Relaxed structures from a DFT study of acetone adsorbed on bare anatase TiO2(101)

They can include metastable forms and reference structures, such as a clean host or a free molecule. Learned potentials proposed many of the starting structures, and made any amorphous part.

A slab (C3H6O97Ti48), relaxed in r2SCAN+rVV10 with the first 36 atoms held:
154
Lattice="11.3252 0 0 0 10.2475 0 0 0 34" pbc="T T F"
O 3.773 1.525 5
O 7.548 1.525 5
O 11.323 1.525 5
O 1.885 6.649 5
O 5.661 6.649 5
O 9.436 6.649 5
O 1.886 3.627 5.66
O 5.661 3.627 5.66
O 9.436 3.627 5.66
O 3.773 8.751 5.66
O 7.548 8.751 5.66
O 11.323 8.751 5.66
Ti 3.774 3.12 5.878
Ti 7.549 3.12 5.878
Ti 11.324 3.12 5.878
Ti 1.886 8.243 5.878
Ti 5.661 8.243 5.878
Ti 9.436 8.243 5.878
Ti 3.773 0.345 6.408
Ti 7.548 0.345 6.408
Ti 11.323 0.345 6.408
O 3.773 5.083 6.402
O 7.548 5.083 6.402
O 11.323 5.083 6.402
Ti 1.885 5.469 6.408
Ti 5.66 5.469 6.408
Ti 9.435 5.469 6.408
O 1.886 10.207 6.402
O 5.661 10.207 6.402
O 9.436 10.207 6.402
O 3.773 2.171 7.378
O 7.549 2.171 7.378
O 11.324 2.171 7.378
O 1.886 7.295 7.378
O 5.661 7.295 7.378
O 9.436 7.295 7.378
O 1.886 5.043 8.449
O 9.435 5.042 8.448
O 5.661 5.043 8.451
O 0 10.162 8.451
O 3.774 10.159 8.46
O 7.547 10.162 8.452
Ti 3.775 1.655 9.32
Ti 7.548 1.669 9.322
Ti 11.324 1.67 9.321
Ti 1.887 6.796 9.319
Ti 5.66 6.794 9.321
Ti 9.436 6.796 9.32
O 1.888 2.066 9.371
O 5.66 2.066 9.372
O 9.436 2.068 9.368
O -0.001 7.195 9.37
O 3.773 7.194 9.373
O 7.548 7.195 9.37
O -0.001 3.565 9.937
O 3.774 3.564 9.935
O 7.548 3.565 9.938
O 9.436 8.688 9.948
Ti 1.89 3.946 9.983
Ti 5.658 3.949 9.988
Ti 9.436 3.95 9.984
O 1.887 8.688 9.951
O 5.66 8.687 9.951
Ti 3.774 9.069 10.017
Ti 7.547 9.076 9.992
Ti 11.324 9.076 9.99
O 7.55 0.609 10.844
O 11.323 0.61 10.843
O 1.891 5.734 10.844
O 5.656 5.735 10.845
O 9.436 5.731 10.84
O 3.775 0.603 10.851
O 1.89 3.529 11.947
O 5.658 3.53 11.952
O 9.437 3.529 11.953
O 3.774 8.639 11.992
O 0.005 8.654 11.96
O 7.54 8.653 11.963
Ti 3.777 0.162 12.82
Ti 7.549 0.187 12.816
Ti 11.324 0.188 12.815
Ti 1.889 5.32 12.798
Ti 5.659 5.316 12.809
Ti 9.435 5.314 12.805
O 1.889 0.568 12.857
O 5.661 0.567 12.862
O 9.437 0.571 12.861
O 0 5.703 12.854
O 3.773 5.698 12.881
O 7.548 5.703 12.855
O -0.001 2.068 13.425
O 3.775 2.068 13.426
O 7.55 2.068 13.427
O 9.436 7.197 13.416
Ti 1.893 2.459 13.46
Ti 5.657 2.464 13.47
Ti 9.436 2.47 13.475
O 1.886 7.185 13.462
O 5.661 7.185 13.468
Ti 7.549 7.593 13.485
Ti 11.322 7.594 13.479
Ti 3.774 7.58 13.564
O 1.875 4.215 14.332
O 5.675 4.217 14.34
O 9.436 4.223 14.343
O 0.004 9.353 14.355
O 3.775 9.353 14.376
O 7.549 9.351 14.357
O 1.889 1.97 15.412
O 5.661 1.973 15.418
O 9.438 1.97 15.427
O 7.587 7.106 15.427
O 11.283 7.111 15.419
O 3.768 7.105 15.507
Ti 1.899 3.826 16.332
O 3.775 4.211 16.342
Ti 5.655 3.821 16.367
Ti 9.435 3.793 16.388
O 7.556 4.186 16.378
O 11.318 4.186 16.37
Ti 0.008 8.931 16.398
Ti 3.775 8.907 16.414
Ti 7.549 8.929 16.398
O 1.889 9.324 16.405
O 5.662 9.316 16.408
O 9.443 9.319 16.407
Ti 1.897 1.043 16.92
Ti 5.657 1.035 16.918
Ti 9.44 1.022 16.926
Ti 7.56 6.148 16.918
Ti 11.309 6.144 16.9
O 1.86 5.654 17.087
O 5.689 5.663 17.098
Ti 3.779 6.14 17.087
O 0.007 0.528 17.162
O 3.774 0.537 17.163
O 7.55 0.527 17.155
O 9.439 5.629 17.174
O 5.648 2.639 17.791
O 9.445 2.622 17.808
O 1.906 2.658 17.787
O 0.018 7.737 17.802
O 7.551 7.746 17.804
O 3.77 7.79 17.866
O 3.777 5.135 18.995
H 0.961 4.396 19.596
H 1.52 6.092 19.732
C 3.037 4.577 19.799
H 4.35 2.919 19.98
C 1.663 5.076 20.094
C 3.526 3.372 20.527
H 2.713 2.662 20.682
H 1.456 5.008 21.163
H 3.876 3.69 21.515

A slab (C3H6O97Ti48), relaxed in r2SCAN+rVV10 with the first 36 atoms held:
154
Lattice="11.3252 0 0 0 10.2475 0 0 0 34" pbc="T T F"
O 3.773 1.525 5
O 7.548 1.525 5
O 11.323 1.525 5
O 1.885 6.649 5
O 5.661 6.649 5
O 9.436 6.649 5
O 1.886 3.627 5.66
O 5.661 3.627 5.66
O 9.436 3.627 5.66
O 3.773 8.751 5.66
O 7.548 8.751 5.66
O 11.323 8.751 5.66
Ti 3.774 3.12 5.878
Ti 7.549 3.12 5.878
Ti 11.324 3.12 5.878
Ti 1.886 8.243 5.878
Ti 5.661 8.243 5.878
Ti 9.436 8.243 5.878
Ti 3.773 0.345 6.408
Ti 7.548 0.345 6.408
Ti 11.323 0.345 6.408
O 3.773 5.083 6.402
O 7.548 5.083 6.402
O 11.323 5.083 6.402
Ti 1.885 5.469 6.408
Ti 5.66 5.469 6.408
Ti 9.435 5.469 6.408
O 1.886 10.207 6.402
O 5.661 10.207 6.402
O 9.436 10.207 6.402
O 3.773 2.171 7.378
O 7.549 2.171 7.378
O 11.324 2.171 7.378
O 1.886 7.295 7.378
O 5.661 7.295 7.378
O 9.436 7.295 7.378
O 5.66 5.041 8.448
O 9.436 5.043 8.449
O 1.886 5.042 8.451
O 3.772 10.162 8.452
O 7.549 10.162 8.451
O 11.323 10.159 8.46
Ti 0 1.655 9.32
Ti 3.773 1.669 9.322
Ti 7.548 1.67 9.321
Ti 1.885 6.794 9.321
Ti 5.66 6.796 9.32
Ti 9.437 6.796 9.319
O 1.885 2.066 9.373
O 5.661 2.068 9.368
O 9.438 2.066 9.371
O 3.773 7.195 9.371
O 7.549 7.195 9.37
O 11.323 7.194 9.373
O 3.772 3.565 9.938
O 7.549 3.565 9.937
O 11.324 3.564 9.935
O 5.661 8.688 9.948
Ti 1.882 3.949 9.988
Ti 5.66 3.95 9.984
Ti 9.44 3.946 9.983
O 1.885 8.687 9.951
O 9.437 8.687 9.951
Ti 3.772 9.076 9.992
Ti 7.549 9.076 9.99
Ti 11.324 9.069 10.017
O 3.775 0.609 10.844
O 7.547 0.61 10.843
O 1.88 5.734 10.845
O 5.661 5.731 10.84
O 9.441 5.734 10.844
O 0 0.603 10.851
O 9.44 3.529 11.947
O 1.883 3.53 11.952
O 5.661 3.528 11.953
O 11.324 8.639 11.992
O 3.764 8.652 11.963
O 7.554 8.654 11.96
Ti 0.001 0.162 12.82
Ti 3.773 0.187 12.816
Ti 7.548 0.188 12.816
Ti 1.883 5.316 12.809
Ti 5.66 5.314 12.805
Ti 9.439 5.32 12.798
O 1.885 0.567 12.862
O 5.661 0.57 12.861
O 9.438 0.567 12.857
O 3.772 5.703 12.855
O 7.549 5.703 12.854
O 11.323 5.698 12.881
O -0.001 2.067 13.425
O 3.774 2.067 13.427
O 7.548 2.067 13.425
O 5.66 7.196 13.417
Ti 1.881 2.464 13.47
Ti 5.66 2.47 13.475
Ti 9.443 2.459 13.46
O 1.885 7.185 13.468
O 9.435 7.185 13.462
Ti 3.773 7.593 13.485
Ti 7.547 7.594 13.479
Ti 11.323 7.58 13.565
O 1.898 4.217 14.34
O 5.66 4.223 14.343
O 9.424 4.215 14.332
O -0.001 9.353 14.376
O 3.773 9.351 14.357
O 7.553 9.352 14.355
O 1.884 1.973 15.418
O 5.662 1.969 15.427
O 9.439 1.97 15.412
O 3.811 7.106 15.427
O 7.507 7.111 15.419
O 11.317 7.104 15.508
Ti 9.447 3.825 16.331
O -0.001 4.211 16.343
Ti 1.878 3.821 16.366
Ti 5.659 3.792 16.388
O 3.78 4.186 16.377
O 7.542 4.186 16.37
Ti 3.773 8.929 16.399
Ti 7.557 8.93 16.398
Ti 11.324 8.906 16.415
O 1.886 9.316 16.408
O 5.666 9.318 16.407
O 9.438 9.324 16.405
Ti 1.88 1.035 16.918
Ti 5.663 1.022 16.926
Ti 9.446 1.043 16.919
Ti 3.784 6.147 16.918
Ti 7.532 6.143 16.9
O 1.913 5.662 17.098
O 9.408 5.654 17.086
Ti 0.002 6.14 17.088
O 3.774 0.526 17.155
O 7.556 0.527 17.162
O 11.324 0.537 17.163
O 5.662 5.628 17.174
O 1.872 2.639 17.791
O 5.669 2.622 17.808
O 9.454 2.657 17.786
O 3.774 7.746 17.804
O 7.567 7.736 17.802
O 11.319 7.79 17.867
O 11.323 5.134 18.997
H 8.511 4.366 19.591
H 9.055 6.067 19.732
C 10.585 4.566 19.797
H 0.589 2.921 19.976
C 9.206 5.052 20.091
C 11.083 3.362 20.522
H 10.278 2.643 20.669
H 8.999 4.979 21.16
H 0.101 3.679 21.513

A slab (C3H6O97Ti48), relaxed in r2SCAN+rVV10 with the first 36 atoms held:
154
Lattice="11.3252 0 0 0 10.2475 0 0 0 34" pbc="T T F"
O 3.773 1.525 5
O 7.548 1.525 5
O 11.323 1.525 5
O 1.885 6.649 5
O 5.661 6.649 5
O 9.436 6.649 5
O 1.886 3.627 5.66
O 5.661 3.627 5.66
O 9.436 3.627 5.66
O 3.773 8.751 5.66
O 7.548 8.751 5.66
O 11.323 8.751 5.66
Ti 3.774 3.12 5.878
Ti 7.549 3.12 5.878
Ti 11.324 3.12 5.878
Ti 1.886 8.243 5.878
Ti 5.661 8.243 5.878
Ti 9.436 8.243 5.878
Ti 3.773 0.345 6.408
Ti 7.548 0.345 6.408
Ti 11.323 0.345 6.408
O 3.773 5.083 6.402
O 7.548 5.083 6.402
O 11.323 5.083 6.402
Ti 1.885 5.469 6.408
Ti 5.66 5.469 6.408
Ti 9.435 5.469 6.408
O 1.886 10.207 6.402
O 5.661 10.207 6.402
O 9.436 10.207 6.402
O 3.773 2.171 7.378
O 7.549 2.171 7.378
O 11.324 2.171 7.378
O 1.886 7.295 7.378
O 5.661 7.295 7.378
O 9.436 7.295 7.378
O 7.548 10.165 8.448
O 11.324 10.167 8.449
O 1.886 5.035 8.46
O 5.659 5.039 8.452
O 9.437 5.039 8.451
O 3.774 10.166 8.451
Ti 0 1.673 9.319
Ti 3.772 1.671 9.321
Ti 7.548 1.672 9.32
Ti 1.887 6.779 9.321
Ti 5.66 6.793 9.322
Ti 9.436 6.794 9.322
O 1.886 2.07 9.373
O 5.661 2.071 9.371
O 9.436 2.071 9.37
O 0 7.19 9.371
O 3.773 7.19 9.372
O 7.548 7.192 9.368
O 7.548 3.565 9.948
O 1.887 8.688 9.935
O 5.66 8.688 9.939
O 9.437 8.689 9.937
O -0.001 3.564 9.951
O 3.773 3.564 9.951
Ti 1.886 3.946 10.017
Ti 5.66 3.952 9.992
Ti 9.436 3.953 9.99
Ti 0.003 9.07 9.983
Ti 3.77 9.073 9.988
Ti 7.548 9.074 9.984
O 0.004 0.611 10.844
O 3.768 0.611 10.846
O 7.548 0.608 10.84
O 5.663 5.733 10.844
O 9.435 5.734 10.843
O 1.888 5.727 10.851
O 0.002 8.653 11.947
O 1.887 3.516 11.992
O 5.652 3.529 11.963
O 9.442 3.531 11.96
O 3.771 8.654 11.953
O 7.549 8.653 11.953
Ti 0.001 0.197 12.798
Ti 3.771 0.193 12.809
Ti 7.548 0.191 12.805
Ti 1.889 5.287 12.82
Ti 5.661 5.311 12.816
Ti 9.436 5.313 12.816
O 1.886 0.575 12.881
O 5.66 0.58 12.855
O 9.437 0.58 12.854
O 0.001 5.692 12.857
O 3.773 5.692 12.862
O 7.549 5.695 12.861
O 7.548 2.073 13.417
O 1.887 7.192 13.426
O 5.662 7.192 13.427
O 9.437 7.192 13.426
O 3.773 2.062 13.468
O 11.324 2.062 13.462
Ti 5.661 2.47 13.485
Ti 9.435 2.471 13.479
Ti 0.006 7.584 13.46
Ti 3.77 7.589 13.471
Ti 7.549 7.595 13.475
Ti 1.886 2.457 13.564
O 3.787 9.342 14.34
O 7.548 9.347 14.344
O 11.313 9.339 14.333
O 1.887 4.23 14.376
O 5.661 4.228 14.357
O 9.441 4.229 14.355
O 5.699 1.983 15.427
O 9.395 1.988 15.419
O 0.002 7.095 15.413
O 3.773 7.098 15.418
O 7.55 7.094 15.428
O 1.88 1.982 15.507
Ti 0.011 8.95 16.332
O 1.888 9.335 16.343
Ti 1.887 3.784 16.414
Ti 5.661 3.806 16.399
Ti 9.445 3.808 16.398
O 0.001 4.202 16.405
O 3.775 4.194 16.408
O 7.554 4.196 16.407
Ti 3.767 8.945 16.367
Ti 7.547 8.917 16.388
O 5.668 9.31 16.378
O 9.43 9.311 16.371
Ti 5.672 1.025 16.918
Ti 9.421 1.021 16.901
Ti 7.551 6.147 16.926
Ti 0.009 6.168 16.921
Ti 3.769 6.16 16.919
O 3.801 0.54 17.098
O 11.297 0.531 17.087
Ti 1.891 1.018 17.086
O 7.551 0.505 17.174
O 1.887 5.662 17.163
O 5.662 5.651 17.156
O 9.444 5.652 17.163
O 5.663 2.623 17.804
O 9.456 2.614 17.802
O 7.557 7.746 17.808
O 0.017 7.782 17.787
O 3.76 7.764 17.792
O 1.882 2.667 17.866
O 1.89 0.013 18.997
H 10.397 9.524 19.603
H 10.954 0.975 19.724
C 1.148 9.71 19.804
H 2.47 8.062 20.005
C 11.098 10.21 20.095
C 1.638 8.512 20.543
H 0.829 7.798 20.693
H 10.892 10.151 21.165
H 1.978 8.836 21.532
